Relaxed structures from a DFT study of these cases:
- a 2-atom Rh cluster on monolayer MoSe2
- a single Rh adatom on monolayer MoSe2
- a 3-atom Rh cluster on monolayer MoSe2
- a 4-atom Rh cluster on monolayer MoSe2
- a 5-atom Rh cluster on monolayer MoSe2
- a 6-atom Rh cluster on monolayer MoSe2

They can include metastable forms and reference structures, such as a clean host or a free molecule. Learned potentials proposed many of the starting structures, and made any amorphous part.

A slab (Mo16RhSe32, net moment 1 μB), relaxed in r2SCAN+rVV10:
49
Lattice="13.2152 0 0 6.6076 11.4447 0 0 0 21.8" pbc="T T F"
Se 4.962 0.95 1.984
Se 8.259 0.938 2.001
Se 1.653 0.963 1.983
Se 11.558 0.95 1.983
Se 3.302 3.832 1.989
Se 6.613 3.808 1.984
Se 9.905 3.807 1.984
Se 13.216 3.832 1.988
Se 4.957 6.669 1.984
Se 8.259 6.668 1.977
Se 11.561 6.668 1.983
Se 6.604 9.539 1.974
Se 9.915 9.538 1.975
Se 14.867 6.723 2.064
Se 13.242 9.517 2.054
Se 16.492 9.518 2.053
Mo 0.002 0.003 3.637
Mo 3.303 0.002 3.638
Mo 4.955 2.861 3.637
Mo 8.259 2.853 3.649
Mo 11.564 2.861 3.636
Mo 14.867 2.872 3.643
Mo 6.611 5.718 3.642
Mo 9.907 5.718 3.642
Mo 4.984 8.565 3.648
Mo 8.259 8.583 3.627
Mo 11.536 8.561 3.648
Mo 6.599 0.012 3.668
Mo 9.922 0.013 3.666
Mo 3.332 5.731 3.663
Mo 13.184 5.731 3.662
Mo 14.868 8.599 3.741
Se 1.652 0.958 5.293
Se 4.937 0.972 5.304
Se 8.26 0.953 5.319
Se 11.583 0.973 5.304
Se 3.314 3.805 5.302
Se 6.608 3.81 5.298
Se 9.91 3.81 5.297
Se 13.204 3.805 5.301
Se 4.979 6.673 5.317
Se 8.259 6.677 5.291
Se 11.538 6.671 5.317
Se 6.634 9.539 5.294
Se 9.886 9.538 5.294
Se 14.865 6.547 5.412
Se 13.062 9.593 5.394
Se 16.674 9.597 5.391
Rh 14.87 8.624 6.545

A slab (Mo16RhSe32, net moment 1 μB), relaxed in PBEsol:
49
Lattice="13.0708 0 0 6.5354 11.3196 0 0 0 21.5617" pbc="T T F"
Se 4.909 0.939 1.937
Se 11.431 0.94 1.936
Se 1.635 0.954 1.938
Se 3.266 3.794 1.943
Se 6.541 3.766 1.937
Se 9.797 3.766 1.937
Se 13.073 3.793 1.942
Se 4.903 6.596 1.934
Se 8.169 6.595 1.929
Se 11.434 6.596 1.933
Se 6.53 9.435 1.929
Se 9.809 9.435 1.929
Se 8.169 0.926 1.954
Se 14.704 6.655 2.017
Se 13.102 9.411 2.008
Se 16.307 9.412 2.008
Mo 0.001 0.003 3.597
Mo 3.268 0.003 3.597
Mo 6.528 0.011 3.627
Mo 9.812 0.012 3.626
Mo 4.901 2.831 3.595
Mo 8.169 2.821 3.608
Mo 11.438 2.831 3.595
Mo 14.705 2.842 3.603
Mo 3.297 5.673 3.623
Mo 6.538 5.656 3.601
Mo 9.8 5.656 3.601
Mo 13.04 5.674 3.622
Mo 4.926 8.466 3.608
Mo 8.169 8.488 3.584
Mo 11.413 8.463 3.608
Mo 14.705 8.501 3.704
Se 1.634 0.948 5.26
Se 8.17 0.942 5.285
Se 4.882 0.962 5.271
Se 11.458 0.962 5.27
Se 3.28 3.765 5.268
Se 6.536 3.769 5.263
Se 9.802 3.769 5.262
Se 13.058 3.765 5.267
Se 4.925 6.6 5.286
Se 8.169 6.605 5.257
Se 11.412 6.599 5.286
Se 6.562 9.434 5.259
Se 9.778 9.433 5.259
Se 14.703 6.453 5.392
Se 12.91 9.494 5.362
Se 16.5 9.496 5.36
Rh 14.706 8.515 6.486

A slab (Mo16RhSe32, net moment 1 μB), relaxed in rev-vdW-DF2:
49
Lattice="13.2148 0 0 6.6074 11.4444 0 0 0 21.7994" pbc="T T F"
Se 8.259 0.937 1.985
Se 1.653 0.966 1.971
Se 4.962 0.95 1.97
Se 11.558 0.951 1.968
Se 3.302 3.834 1.974
Se 6.612 3.807 1.968
Se 9.905 3.806 1.968
Se 13.217 3.833 1.973
Se 4.959 6.667 1.964
Se 8.258 6.667 1.96
Se 11.557 6.667 1.962
Se 14.866 6.725 2.046
Se 6.603 9.54 1.959
Se 9.916 9.54 1.96
Se 13.244 9.517 2.038
Se 16.49 9.517 2.037
Mo 0.001 0.003 3.639
Mo 3.304 0.003 3.639
Mo 4.954 2.862 3.638
Mo 8.259 2.852 3.648
Mo 11.564 2.862 3.636
Mo 14.867 2.874 3.646
Mo 6.611 5.717 3.641
Mo 9.907 5.717 3.641
Mo 4.982 8.56 3.646
Mo 8.259 8.582 3.625
Mo 11.537 8.557 3.645
Mo 6.6 0.011 3.667
Mo 9.921 0.012 3.666
Mo 3.334 5.735 3.661
Mo 13.183 5.735 3.66
Mo 14.867 8.596 3.743
Se 1.652 0.959 5.31
Se 4.938 0.973 5.321
Se 8.26 0.953 5.334
Se 11.582 0.973 5.32
Se 3.316 3.809 5.318
Se 6.609 3.811 5.313
Se 9.909 3.81 5.312
Se 13.201 3.81 5.317
Se 4.98 6.672 5.334
Se 8.259 6.676 5.306
Se 11.537 6.67 5.334
Se 6.633 9.536 5.308
Se 9.886 9.535 5.308
Se 14.864 6.536 5.434
Se 13.057 9.594 5.409
Se 16.677 9.597 5.407
Rh 14.869 8.616 6.56

A slab (Mo16Rh2Se32, net moment 2 μB), relaxed in r2SCAN+rVV10:
50
Lattice="13.2152 0 0 6.6076 11.4447 0 0 0 21.8" pbc="T T F"
Se 1.653 0.926 1.96
Se 8.252 0.949 1.991
Se 11.551 0.946 1.97
Se 4.963 0.976 2.036
Se 6.592 3.813 2.039
Se 9.898 3.819 1.971
Se 13.192 3.83 1.96
Se 4.946 6.663 2.039
Se 8.266 6.68 1.973
Se 11.576 6.684 1.987
Se 14.89 6.672 2.036
Se 6.604 9.524 1.971
Se 9.925 9.544 1.987
Se 13.224 9.542 1.996
Se 16.511 9.533 1.991
Se 3.309 3.818 2.066
Mo 9.91 -0.001 3.644
Mo 14.791 2.817 3.62
Mo 8.275 2.856 3.649
Mo 11.551 2.861 3.622
Mo 9.917 5.727 3.634
Mo 8.267 8.586 3.634
Mo 18.174 8.6 3.649
Mo 6.602 11.434 3.622
Mo 4.968 2.849 3.712
Mo 6.645 5.744 3.667
Mo 13.206 5.716 3.658
Mo 16.515 5.739 3.712
Mo 11.57 8.587 3.651
Mo 14.868 8.598 3.663
Mo 9.901 11.44 3.658
Mo 13.229 11.438 3.663
Se 1.62 0.925 5.294
Se 8.272 0.955 5.312
Se 11.564 0.954 5.282
Se 3.139 3.72 5.297
Se 9.928 3.819 5.293
Se 13.174 3.801 5.294
Se 8.305 6.702 5.305
Se 11.554 6.678 5.302
Se 6.619 9.549 5.293
Se 9.908 9.528 5.302
Se 13.214 9.536 5.32
Se 16.526 9.547 5.312
Se 4.962 0.884 5.372
Se 6.73 3.883 5.379
Se 5.076 6.748 5.379
Se 14.81 6.716 5.372
Rh 4.897 3.019 6.595
Rh 3.411 5.592 6.595

A slab (Mo16Rh2Se32, net moment 4 μB), relaxed in r2SCAN+rVV10:
50
Lattice="13.2152 0 0 6.6076 11.4447 0 0 0 21.8" pbc="T T F"
Se 1.653 0.978 2.045
Se 4.959 0.956 1.99
Se 8.262 0.953 1.988
Se 11.566 0.955 1.994
Se 6.601 3.813 1.989
Se 9.914 3.813 1.989
Se 13.237 3.803 2.045
Se 4.951 6.671 1.989
Se 8.257 6.674 1.988
Se 11.564 6.675 1.981
Se 14.87 6.678 1.99
Se 6.607 9.54 1.988
Se 9.91 9.538 1.981
Se 13.218 9.539 1.986
Se 16.52 9.54 1.988
Se 3.278 3.8 2.05
Mo 6.61 0 3.647
Mo 9.913 0.001 3.649
Mo 8.258 2.862 3.642
Mo 6.605 5.721 3.646
Mo 9.912 5.722 3.644
Mo 4.955 8.582 3.642
Mo 8.26 8.584 3.644
Mo 11.562 8.583 3.637
Mo 14.868 8.586 3.646
Mo 4.968 2.85 3.661
Mo 11.547 2.851 3.66
Mo 14.863 2.859 3.731
Mo 13.215 5.749 3.651
Mo 16.516 5.739 3.66
Mo 9.934 11.431 3.651
Mo 19.805 11.436 3.66
Se 4.965 0.946 5.315
Se 11.557 0.95 5.319
Se 8.26 0.954 5.302
Se 6.624 3.817 5.307
Se 9.892 3.819 5.305
Se 4.965 6.689 5.307
Se 8.26 6.676 5.299
Se 11.553 6.693 5.302
Se 14.865 6.688 5.314
Se 6.601 9.518 5.305
Se 9.921 9.519 5.302
Se 13.215 9.537 5.298
Se 16.52 9.538 5.301
Se 1.661 0.839 5.363
Se 3.393 3.867 5.379
Se 13.121 3.88 5.363
Rh 14.836 2.84 6.662
Rh 14.356 2.524 8.912

A slab (Mo16Rh2Se32, net moment 2 μB), relaxed in r2SCAN+rVV10:
50
Lattice="13.2152 0 0 6.6076 11.4447 0 0 0 21.8" pbc="T T F"
Se 4.974 0.934 1.946
Se 8.259 0.945 1.946
Se 11.545 0.934 1.945
Se 3.324 3.808 1.898
Se 6.61 3.816 1.931
Se 9.909 3.816 1.931
Se 13.195 3.808 1.897
Se 4.987 6.714 1.894
Se 8.26 6.696 1.924
Se 11.532 6.714 1.895
Se 6.596 9.55 1.95
Se 1.652 0.974 1.967
Se 14.867 6.672 1.982
Se 13.281 9.491 2.041
Se 16.453 9.491 2.04
Se 9.924 9.551 1.95
Mo 3.375 5.703 3.538
Mo 13.144 5.702 3.539
Mo 3.313 0.009 3.61
Mo 6.628 0.02 3.623
Mo 9.891 0.02 3.623
Mo 13.206 0.009 3.609
Mo 4.954 2.855 3.583
Mo 8.26 2.863 3.593
Mo 11.566 2.855 3.583
Mo 14.868 2.916 3.593
Mo 6.613 5.738 3.578
Mo 9.906 5.739 3.578
Mo 4.967 8.575 3.625
Mo 8.26 8.595 3.595
Mo 11.552 8.575 3.625
Mo 14.868 8.467 3.738
Se 1.652 0.988 5.247
Se 6.608 3.826 5.235
Se 9.912 3.826 5.235
Se 4.957 6.668 5.247
Se 8.259 6.68 5.244
Se 11.562 6.668 5.247
Se 4.954 0.975 5.266
Se 8.26 0.98 5.285
Se 11.565 0.975 5.266
Se 13.211 3.85 5.257
Se 3.308 3.852 5.257
Se 6.628 9.547 5.265
Se 9.891 9.547 5.266
Se 13.142 9.569 5.339
Se 16.593 9.569 5.339
Rh 14.864 6.116 5.394
Rh 14.868 8.369 6.494
Se 14.863 6.451 7.772

A slab (Mo16Rh2Se32, net moment 2 μB), relaxed in PBEsol:
50
Lattice="13.0708 0 0 6.5354 11.3196 0 0 0 21.5617" pbc="T T F"
Se 1.636 0.915 1.907
Se 8.16 0.94 1.941
Se 11.422 0.935 1.918
Se 9.787 3.777 1.921
Se 13.047 3.789 1.907
Se 8.177 6.608 1.922
Se 11.454 6.61 1.94
Se 6.53 9.417 1.921
Se 9.818 9.444 1.94
Se 16.331 9.427 1.941
Se 4.91 0.972 1.993
Se 3.275 3.777 2.033
Se 6.514 3.771 1.998
Se 4.889 6.586 1.998
Se 14.733 6.596 1.993
Se 13.082 9.439 1.95
Mo 3.257 0.001 3.617
Mo 8.185 2.823 3.608
Mo 11.424 2.831 3.576
Mo 14.62 2.781 3.579
Mo 13.066 5.65 3.618
Mo 6.578 5.684 3.628
Mo 9.81 5.665 3.59
Mo 8.177 8.493 3.59
Mo 11.446 8.495 3.609
Mo 14.709 8.504 3.623
Mo 17.974 8.507 3.608
Mo 6.53 11.308 3.576
Mo 13.085 11.316 3.623
Mo 16.335 11.318 3.6
Mo 4.915 2.816 3.685
Mo 16.333 5.679 3.685
Se 11.437 0.943 5.242
Se 1.597 0.91 5.262
Se 8.184 0.944 5.278
Se 3.087 3.669 5.258
Se 6.67 3.848 5.345
Se 9.822 3.777 5.256
Se 13.024 3.758 5.262
Se 8.221 6.633 5.273
Se 11.427 6.604 5.267
Se 5.033 6.683 5.345
Se 6.548 9.447 5.256
Se 9.799 9.425 5.267
Se 13.07 9.433 5.285
Se 16.346 9.445 5.278
Se 4.907 0.86 5.351
Se 14.635 6.65 5.351
Rh 4.848 2.98 6.539
Rh 3.371 5.539 6.539

A slab (Mo16Rh2Se32, net moment 2 μB), relaxed in rev-vdW-DF2:
50
Lattice="13.2148 0 0 6.6074 11.4444 0 0 0 21.7994" pbc="T T F"
Se 1.653 0.926 1.939
Se 11.549 0.946 1.95
Se 13.192 3.829 1.939
Se 4.963 0.98 2.024
Se 8.251 0.951 1.971
Se 6.588 3.812 2.029
Se 9.895 3.818 1.952
Se 4.944 6.66 2.029
Se 8.266 6.68 1.954
Se 11.579 6.682 1.971
Se 14.893 6.669 2.024
Se 6.602 9.522 1.952
Se 9.924 9.547 1.971
Se 13.225 9.543 1.979
Se 16.512 9.531 1.971
Se 3.311 3.819 2.064
Mo 14.783 2.812 3.619
Mo 8.276 2.854 3.648
Mo 11.551 2.862 3.617
Mo 9.917 5.727 3.631
Mo 8.266 8.586 3.631
Mo 11.572 8.588 3.647
Mo 18.172 8.601 3.648
Mo 6.602 11.433 3.617
Mo 16.515 11.443 3.639
Mo 3.292 0 3.657
Mo 4.97 2.847 3.725
Mo 6.649 5.746 3.669
Mo 13.209 5.712 3.657
Mo 16.514 5.742 3.725
Mo 14.87 8.599 3.661
Mo 13.23 11.439 3.662
Se 1.616 0.921 5.311
Se 8.274 0.954 5.326
Se 11.562 0.953 5.292
Se 3.129 3.714 5.309
Se 9.93 3.818 5.306
Se 13.169 3.799 5.311
Se 8.31 6.705 5.322
Se 11.553 6.677 5.316
Se 9.907 9.528 5.316
Se 13.214 9.536 5.334
Se 16.526 9.549 5.326
Se 6.62 9.551 5.306
Se 4.962 0.871 5.396
Se 6.74 3.888 5.396
Se 14.798 6.723 5.397
Se 5.085 6.755 5.396
Rh 4.901 3.014 6.614
Rh 3.408 5.598 6.614

A slab (Mo16Rh2Se32, net moment 4 μB), relaxed in PBEsol:
50
Lattice="13.0708 0 0 6.5354 11.3196 0 0 0 21.5617" pbc="T T F"
Se 4.903 0.945 1.943
Se 8.172 0.941 1.939
Se 11.438 0.944 1.945
Se 6.527 3.771 1.941
Se 9.809 3.77 1.94
Se 4.896 6.598 1.94
Se 8.168 6.602 1.941
Se 11.44 6.6 1.935
Se 14.707 6.604 1.942
Se 6.536 9.439 1.939
Se 9.802 9.438 1.935
Se 13.075 9.435 1.936
Se 16.338 9.436 1.939
Se 1.633 0.975 2.005
Se 3.238 3.756 2.007
Se 13.098 3.757 2.004
Mo 6.538 0 3.604
Mo 9.805 0.001 3.608
Mo 4.915 2.815 3.62
Mo 8.168 2.83 3.598
Mo 11.421 2.816 3.619
Mo 6.532 5.658 3.604
Mo 9.805 5.659 3.602
Mo 13.074 5.685 3.614
Mo 16.333 5.679 3.62
Mo 4.902 8.489 3.598
Mo 8.17 8.492 3.602
Mo 11.437 8.49 3.594
Mo 14.706 8.491 3.604
Mo 9.826 11.31 3.615
Mo 19.586 11.313 3.62
Mo 1.632 2.829 3.702
Se 1.639 0.816 5.34
Se 4.914 0.934 5.284
Se 8.169 0.944 5.265
Se 11.429 0.939 5.289
Se 3.366 3.831 5.345
Se 6.555 3.775 5.272
Se 9.782 3.777 5.27
Se 12.964 3.842 5.339
Se 4.912 6.619 5.272
Se 8.17 6.603 5.263
Se 11.425 6.622 5.268
Se 14.703 6.617 5.284
Se 6.528 9.413 5.27
Se 9.813 9.413 5.268
Se 13.07 9.433 5.263
Se 16.339 9.433 5.265
Rh 14.686 2.817 6.621
Rh 14.412 2.622 8.879

A slab (Mo16Rh2Se32, net moment 4 μB), relaxed in rev-vdW-DF2:
50
Lattice="13.2148 0 0 6.6074 11.4444 0 0 0 21.7994" pbc="T T F"
Se 1.651 0.982 2.035
Se 4.958 0.955 1.972
Se 8.262 0.953 1.971
Se 11.565 0.955 1.976
Se 3.276 3.799 2.037
Se 6.601 3.812 1.972
Se 9.916 3.812 1.971
Se 13.239 3.8 2.035
Se 4.951 6.672 1.971
Se 8.258 6.675 1.971
Se 11.565 6.674 1.966
Se 14.869 6.677 1.971
Se 6.607 9.542 1.971
Se 9.91 9.54 1.966
Se 13.218 9.539 1.968
Se 16.519 9.54 1.971
Mo 6.61 0 3.644
Mo 9.912 0.001 3.647
Mo 8.258 2.862 3.641
Mo 6.605 5.721 3.644
Mo 9.913 5.722 3.643
Mo 4.956 8.582 3.64
Mo 8.26 8.585 3.642
Mo 11.563 8.583 3.635
Mo 14.868 8.585 3.644
Mo 4.97 2.846 3.659
Mo 11.547 2.847 3.66
Mo 14.865 2.86 3.742
Mo 13.218 5.749 3.652
Mo 16.513 5.742 3.659
Mo 9.936 11.433 3.653
Mo 19.802 11.437 3.66
Se 4.967 0.945 5.333
Se 11.554 0.948 5.337
Se 8.259 0.954 5.315
Se 6.625 3.817 5.322
Se 9.89 3.819 5.322
Se 4.966 6.69 5.322
Se 8.259 6.676 5.314
Se 11.551 6.694 5.318
Se 14.865 6.69 5.332
Se 6.601 9.517 5.322
Se 9.92 9.518 5.318
Se 13.215 9.537 5.312
Se 16.519 9.537 5.315
Se 1.659 0.828 5.386
Se 3.398 3.87 5.389
Se 13.11 3.884 5.385
Rh 14.838 2.842 6.697
Rh 14.436 2.573 8.956

A slab (Mo16Rh3Se32, net moment 3 μB), relaxed in r2SCAN+rVV10:
51
Lattice="13.2152 0 0 6.6076 11.4447 0 0 0 21.8" pbc="T T F"
Se 1.652 0.947 1.992
Se 4.971 0.94 2.034
Se 11.55 0.941 2.034
Se 3.305 3.807 1.977
Se 6.599 3.821 1.968
Se 9.921 3.821 1.968
Se 13.213 3.805 1.977
Se 4.954 6.675 1.971
Se 8.26 6.693 1.984
Se 11.562 6.675 1.97
Se 14.868 6.662 1.958
Se 6.618 9.545 1.995
Se 9.901 9.544 1.994
Se 13.209 9.561 2.034
Se 16.525 9.562 2.036
Se 8.26 0.932 2.081
Mo 1.651 2.859 3.64
Mo 4.957 2.878 3.647
Mo 8.26 2.922 3.635
Mo 11.561 2.879 3.648
Mo 3.3 5.717 3.63
Mo 6.604 5.724 3.631
Mo 9.913 5.723 3.63
Mo 13.217 5.717 3.627
Mo 14.866 8.537 3.631
Mo 4.98 8.569 3.645
Mo 11.538 8.569 3.644
Mo 8.259 8.589 3.661
Mo 6.62 11.441 3.664
Mo 9.9 11.441 3.663
Mo 13.184 11.442 3.719
Mo 16.551 11.443 3.72
Se 1.653 0.966 5.315
Se 3.296 3.827 5.295
Se 6.6 3.842 5.299
Se 9.919 3.842 5.301
Se 13.224 3.827 5.295
Se 14.866 6.641 5.294
Se 4.964 6.659 5.29
Se 8.259 6.671 5.291
Se 11.557 6.658 5.289
Se 6.603 9.534 5.318
Se 9.915 9.533 5.317
Se 4.871 1.013 5.375
Se 11.651 1.014 5.376
Se 8.26 1.096 5.356
Se 13.217 9.399 5.358
Se 16.516 9.401 5.359
Rh 13.258 11.391 6.623
Rh 16.479 11.395 6.625
Rh 14.872 9.59 7.374

A slab (Mo16Rh3Se32, net moment 3 μB), relaxed in r2SCAN+rVV10:
51
Lattice="13.2152 0 0 6.6076 11.4447 0 0 0 21.8" pbc="T T F"
Se 9.911 9.537 1.943
Se 1.659 0.974 1.953
Se 4.949 0.974 1.952
Se 3.303 3.819 1.994
Se 6.624 3.806 2.029
Se 13.198 3.805 2.03
Se 4.952 6.674 1.994
Se 8.239 6.672 1.953
Se 11.584 6.672 1.953
Se 14.87 6.674 1.994
Se 6.593 9.521 1.953
Se 13.229 9.521 1.952
Se 16.519 9.556 2.029
Se 8.275 0.963 2.074
Se 11.548 0.963 2.075
Se 9.912 3.797 2.075
Mo 3.304 0.003 3.605
Mo 9.912 5.79 3.62
Mo 8.257 8.582 3.605
Mo 11.566 8.582 3.605
Mo 6.666 11.412 3.62
Mo 13.157 11.411 3.619
Mo 1.663 2.853 3.655
Mo 4.945 2.854 3.654
Mo 8.23 2.878 3.722
Mo 11.592 2.877 3.724
Mo 3.304 5.722 3.656
Mo 6.608 5.735 3.654
Mo 13.214 5.736 3.654
Mo 4.967 8.578 3.654
Mo 14.856 8.578 3.654
Mo 16.519 11.411 3.722
Se 1.688 0.937 5.289
Se 4.92 0.937 5.288
Se 3.304 3.814 5.311
Se 4.956 6.677 5.311
Se 8.256 6.716 5.289
Se 11.567 6.716 5.289
Se 14.866 6.677 5.311
Se 6.64 9.514 5.289
Se 9.912 9.537 5.254
Se 13.183 9.514 5.288
Se 8.077 0.848 5.368
Se 11.748 0.847 5.373
Se 6.542 3.853 5.376
Se 13.281 3.853 5.377
Se 9.911 4.028 5.372
Se 16.519 9.461 5.376
Rh 9.911 0.174 6.6
Rh 8.411 2.773 6.601
Rh 11.411 2.774 6.599

A slab (Mo16Rh3Se32, net moment 3 μB), relaxed in r2SCAN+rVV10:
51
Lattice="13.2152 0 0 6.6076 11.4447 0 0 0 21.8" pbc="T T F"
Se 1.663 0.939 2.049
Se 4.938 0.944 2.021
Se 11.579 0.945 1.985
Se 8.259 0.953 1.978
Se 3.304 3.817 1.973
Se 6.606 3.816 1.971
Se 9.912 3.815 1.979
Se 13.215 3.814 1.972
Se 4.954 6.675 1.972
Se 8.259 6.696 2.021
Se 11.559 6.677 1.977
Se 14.865 6.677 1.973
Se 6.626 9.534 2.05
Se 13.212 9.541 1.978
Se 16.52 9.538 1.972
Se 9.893 9.548 2.089
Mo 9.915 -0.001 3.635
Mo 4.952 2.878 3.637
Mo 8.258 2.862 3.634
Mo 11.566 2.859 3.635
Mo 14.87 2.891 3.641
Mo 3.304 5.723 3.635
Mo 6.591 5.717 3.637
Mo 9.922 5.713 3.648
Mo 13.211 5.722 3.631
Mo 14.866 8.587 3.631
Mo 18.147 8.566 3.641
Mo 13.229 11.441 3.648
Mo 3.326 0.032 3.718
Mo 13.196 0.011 3.692
Mo 8.243 8.548 3.718
Mo 11.605 8.559 3.662
Se 8.277 0.958 5.294
Se 11.527 0.974 5.313
Se 3.305 3.828 5.299
Se 6.606 3.816 5.293
Se 9.917 3.798 5.293
Se 13.207 3.83 5.294
Se 4.945 6.668 5.3
Se 11.577 6.651 5.308
Se 14.866 6.677 5.285
Se 13.244 9.538 5.307
Se 16.502 9.536 5.294
Se 1.571 1.041 5.375
Se 5.067 1.027 5.371
Se 8.252 6.542 5.37
Se 10.004 9.484 5.367
Se 6.492 9.563 5.375
Rh 8.253 8.599 6.63
Rh 9.893 11.443 6.63
Rh 8.639 10.272 8.353

A slab (Mo16Rh3Se32, net moment 1 μB), relaxed in r2SCAN+rVV10:
51
Lattice="13.2152 0 0 6.6076 11.4447 0 0 0 21.8" pbc="T T F"
Se 11.549 0.94 1.88
Se 1.672 0.959 1.87
Se 4.966 0.991 1.937
Se 8.243 0.985 1.924
Se 3.318 3.824 1.949
Se 9.916 3.787 1.907
Se 13.228 3.796 1.919
Se 11.589 6.672 1.898
Se 14.885 6.675 1.925
Se 9.896 9.53 1.891
Se 13.211 9.548 1.921
Se 6.599 3.91 2.01
Se 8.254 6.673 1.989
Se 6.564 9.487 1.969
Se 16.563 9.507 2.029
Se 4.973 6.753 2.112
Mo 6.631 11.437 3.492
Mo 6.604 0.012 3.584
Mo 9.896 0.041 3.582
Mo 1.659 2.831 3.576
Mo 11.569 2.83 3.565
Mo 4.955 2.881 3.623
Mo 8.263 2.883 3.601
Mo 9.982 5.679 3.556
Mo 13.23 5.715 3.571
Mo 16.476 5.709 3.623
Mo 8.28 8.637 3.582
Mo 11.546 8.587 3.564
Mo 14.821 8.562 3.599
Mo 9.907 11.439 3.556
Mo 6.632 5.773 3.738
Mo 18.209 8.659 3.779
Se 1.63 0.863 5.228
Se 4.943 0.945 5.238
Se 11.607 0.881 5.213
Se 8.242 0.985 5.247
Se 9.953 3.789 5.241
Se 13.216 3.79 5.218
Se 8.461 6.724 5.222
Se 11.601 6.673 5.221
Se 13.162 9.543 5.238
Se 9.885 9.566 5.249
Se 3.271 3.778 5.271
Se 6.625 3.804 5.303
Se 14.829 6.67 5.269
Se 16.351 9.655 5.276
Se 4.817 6.637 5.444
Rh 6.793 9.816 5.555
Rh 6.859 7.372 6.74
Rh 17.95 8.712 6.683
Se 6.639 9.402 7.936

A slab (Mo16Rh3Se32, net moment 3 μB), relaxed in PBEsol:
51
Lattice="13.0708 0 0 6.5354 11.3196 0 0 0 21.5617" pbc="T T F"
Se 1.643 0.967 1.9
Se 4.892 0.967 1.899
Se 8.144 6.6 1.9
Se 11.462 6.6 1.9
Se 6.52 9.413 1.9
Se 9.803 9.433 1.889
Se 13.086 9.413 1.899
Se 8.191 0.956 2.036
Se 11.415 0.957 2.036
Se 9.803 3.748 2.036
Se 3.267 3.777 1.951
Se 6.558 3.76 1.984
Se 13.048 3.76 1.985
Se 4.898 6.601 1.951
Se 14.708 6.601 1.951
Se 16.338 9.459 1.984
Mo 3.268 0.001 3.559
Mo 1.642 2.82 3.614
Mo 4.894 2.82 3.614
Mo 3.267 5.66 3.62
Mo 6.54 5.671 3.614
Mo 9.803 5.731 3.572
Mo 13.066 5.672 3.614
Mo 4.914 8.488 3.614
Mo 8.168 8.489 3.559
Mo 11.438 8.489 3.559
Mo 14.692 8.488 3.614
Mo 6.597 11.284 3.572
Mo 13.009 11.284 3.571
Mo 8.139 2.848 3.692
Mo 11.467 2.847 3.693
Mo 16.338 11.284 3.692
Se 9.803 9.433 5.216
Se 7.968 0.827 5.336
Se 11.64 0.826 5.339
Se 1.672 0.922 5.253
Se 4.864 0.922 5.253
Se 3.268 3.768 5.277
Se 9.803 4.007 5.339
Se 4.906 6.606 5.277
Se 8.169 6.647 5.253
Se 11.438 6.647 5.253
Se 14.7 6.606 5.278
Se 6.573 9.411 5.253
Se 13.034 9.411 5.253
Se 6.458 3.817 5.353
Se 13.148 3.818 5.354
Se 16.338 9.344 5.353
Rh 9.803 0.169 6.549
Rh 8.316 2.745 6.549
Rh 11.29 2.745 6.549

A slab (Mo16Rh3Se32, net moment 3 μB), relaxed in rev-vdW-DF2:
51
Lattice="13.2148 0 0 6.6074 11.4444 0 0 0 21.7994" pbc="T T F"
Se 1.66 0.974 1.931
Se 4.947 0.974 1.931
Se 8.238 6.673 1.931
Se 11.585 6.673 1.931
Se 6.594 9.52 1.931
Se 9.911 9.537 1.921
Se 13.228 9.52 1.931
Se 3.304 3.819 1.978
Se 6.63 3.802 2.014
Se 13.192 3.802 2.015
Se 4.951 6.673 1.978
Se 14.87 6.673 1.978
Se 16.518 9.563 2.015
Se 8.28 0.966 2.069
Se 11.543 0.966 2.07
Se 9.911 3.791 2.07
Mo 3.304 0.001 3.6
Mo 9.911 5.794 3.616
Mo 8.258 8.583 3.6
Mo 11.564 8.583 3.6
Mo 6.669 11.409 3.616
Mo 13.153 11.409 3.615
Mo 1.661 2.851 3.652
Mo 4.946 2.851 3.651
Mo 8.228 2.879 3.734
Mo 11.594 2.879 3.735
Mo 3.303 5.722 3.657
Mo 6.611 5.735 3.652
Mo 13.211 5.735 3.652
Mo 4.969 8.58 3.652
Mo 14.853 8.58 3.652
Mo 16.518 11.408 3.734
Se 1.691 0.935 5.303
Se 4.917 0.935 5.302
Se 3.304 3.81 5.325
Se 4.959 6.678 5.325
Se 8.256 6.719 5.302
Se 11.566 6.719 5.303
Se 14.863 6.678 5.325
Se 6.643 9.512 5.302
Se 9.911 9.537 5.266
Se 13.179 9.513 5.302
Se 8.063 0.841 5.388
Se 11.761 0.839 5.391
Se 6.529 3.86 5.399
Se 13.293 3.86 5.399
Se 9.911 4.043 5.391
Se 16.518 9.446 5.399
Rh 9.911 0.169 6.621
Rh 8.406 2.776 6.621
Rh 11.416 2.777 6.62

A slab (Mo16Rh3Se32, net moment 3 μB), relaxed in PBEsol:
51
Lattice="13.0708 0 0 6.5354 11.3196 0 0 0 21.5617" pbc="T T F"
Se 8.166 0.942 1.932
Se 11.454 0.934 1.938
Se 3.269 3.775 1.921
Se 6.532 3.775 1.932
Se 9.803 3.777 1.931
Se 13.071 3.77 1.923
Se 4.901 6.601 1.922
Se 11.43 6.603 1.927
Se 14.704 6.604 1.923
Se 13.067 9.439 1.926
Se 16.341 9.434 1.923
Se 1.648 0.928 2.007
Se 4.881 0.932 1.976
Se 8.169 6.627 1.976
Se 6.556 9.429 2.007
Se 9.781 9.446 2.055
Mo 9.805 -0.001 3.592
Mo 4.893 2.844 3.599
Mo 8.169 2.83 3.593
Mo 11.438 2.828 3.592
Mo 14.712 2.862 3.6
Mo 3.268 5.659 3.591
Mo 6.519 5.66 3.599
Mo 9.813 5.654 3.609
Mo 13.067 5.657 3.585
Mo 11.486 8.462 3.618
Mo 14.705 8.494 3.585
Mo 17.948 8.467 3.6
Mo 13.081 11.314 3.609
Mo 3.292 0.039 3.688
Mo 13.052 0.011 3.652
Mo 8.148 8.449 3.688
Se 14.703 6.604 5.245
Se 8.187 0.947 5.26
Se 1.545 1.039 5.34
Se 5.021 1.021 5.349
Se 11.396 0.967 5.277
Se 3.269 3.789 5.269
Se 6.534 3.774 5.257
Se 9.809 3.756 5.261
Se 13.062 3.791 5.256
Se 8.162 6.461 5.349
Se 4.889 6.594 5.269
Se 11.454 6.574 5.273
Se 9.909 9.372 5.325
Se 13.105 9.433 5.274
Se 16.319 9.432 5.256
Se 6.408 9.462 5.34
Rh 3.244 0 6.591
Rh 8.157 8.511 6.591
Rh 8.572 10.144 8.315
